Relaxed crystal structures

ZnAl3ON3 (P3m1), relaxed in r2SCAN:
{"group": "P3m1", "cell": {"a": 3.12, "c": 10.129}, "sites": [["Zn", "1b", "1/3", "2/3", 0], ["N", "1b", "1/3", "2/3", 0.1931], ["Al", "1c", "2/3", "1/3", 0.2476], ["N", "1c", "2/3", "1/3", 0.4365], ["Al", "1b", "1/3", "2/3", 0.4923], ["N", "1b", "1/3", "2/3", 0.681], ["Al", "1c", "2/3", "1/3", 0.7358], ["O", "1c", "2/3", "1/3", 0.9138]]}

ZnAl4ON4 (R3m), relaxed in r2SCAN:
{"group": "R3m", "cell": {"a": 3.103, "c": 38.275}, "sites": [["Zn", "3a", 0, 0, 0], ["N", "3a", 0, 0, 0.0506], ["Al", "3a", 0, 0, 0.1973], ["N", "3a", 0, 0, 0.2472], ["Al", "3a", 0, 0, 0.3991], ["N", "3a", 0, 0, 0.449], ["Al", "3a", 0, 0, 0.5961], ["O", "3a", 0, 0, 0.6428], ["Al", "3a", 0, 0, 0.7982], ["N", "3a", 0, 0, 0.8481]]}

ZnAl4ON4 (R3m), relaxed in r2SCAN:
{"group": "R3m", "cell": {"a": 3.103, "c": 76.707}, "sites": [["Zn", "3a", 0, 0, 0], ["N", "3a", 0, 0, 0.0253], ["Al", "3a", 0, 0, 0.6995], ["N", "3a", 0, 0, 0.7244], ["Al", "3a", 0, 0, 0.399], ["N", "3a", 0, 0, 0.4239], ["Al", "3a", 0, 0, 0.0984], ["N", "3a", 0, 0, 0.1234], ["Al", "3a", 0, 0, 0.7979], ["N", "3a", 0, 0, 0.8228], ["Al", "3a", 0, 0, 0.4974], ["N", "3a", 0, 0, 0.5223], ["Al", "3a", 0, 0, 0.1968], ["N", "3a", 0, 0, 0.2218], ["Al", "3a", 0, 0, 0.8963], ["N", "3a", 0, 0, 0.9212], ["Al", "3a", 0, 0, 0.5956], ["O", "3a", 0, 0, 0.619], ["Zn", "3a", 0, 0, 0.2973], ["O", "3a", 0, 0, 0.3216]]}

ZnAl4ON4 (P63mc), relaxed in r2SCAN:
{"group": "P6_3mc", "cell": {"a": 3.117, "c": 25.236}, "sites": [["Zn", "2b", "1/3", "2/3", 0], ["N", "2b", "1/3", "2/3", 0.0774], ["Al", "2b", "1/3", "2/3", 0.5994], ["N", "2b", "1/3", "2/3", 0.6751], ["Al", "2b", "1/3", "2/3", 0.1977], ["N", "2b", "1/3", "2/3", 0.2734], ["Al", "2b", "1/3", "2/3", 0.796], ["N", "2b", "1/3", "2/3", 0.8716], ["Al", "2b", "1/3", "2/3", 0.3938], ["O", "2b", "1/3", "2/3", 0.4652]]}

ZnAl4ON4 (Cmc21), relaxed in r2SCAN:
{"group": "Cmc2_1", "cell": {"a": 3.119, "b": 27.179, "c": 5.017}, "sites": [["Zn", "4a", 0, 0.27, 0], ["O", "4a", 0, 0.2725, 0.4054], ["Al", "4a", 0, 0.0659, -0.0002], ["N", "4a", 0, 0.0652, 0.3796], ["Al", "4a", 0, 0.4673, -0.0008], ["N", "4a", 0, 0.4667, 0.3796], ["Al", "4a", 0, 0.6635, 0.0046], ["N", "4a", 0, 0.6622, 0.3767], ["Al", "4a", 0, 0.8687, -0.0004], ["N", "4a", 0, 0.8677, 0.3789]]}
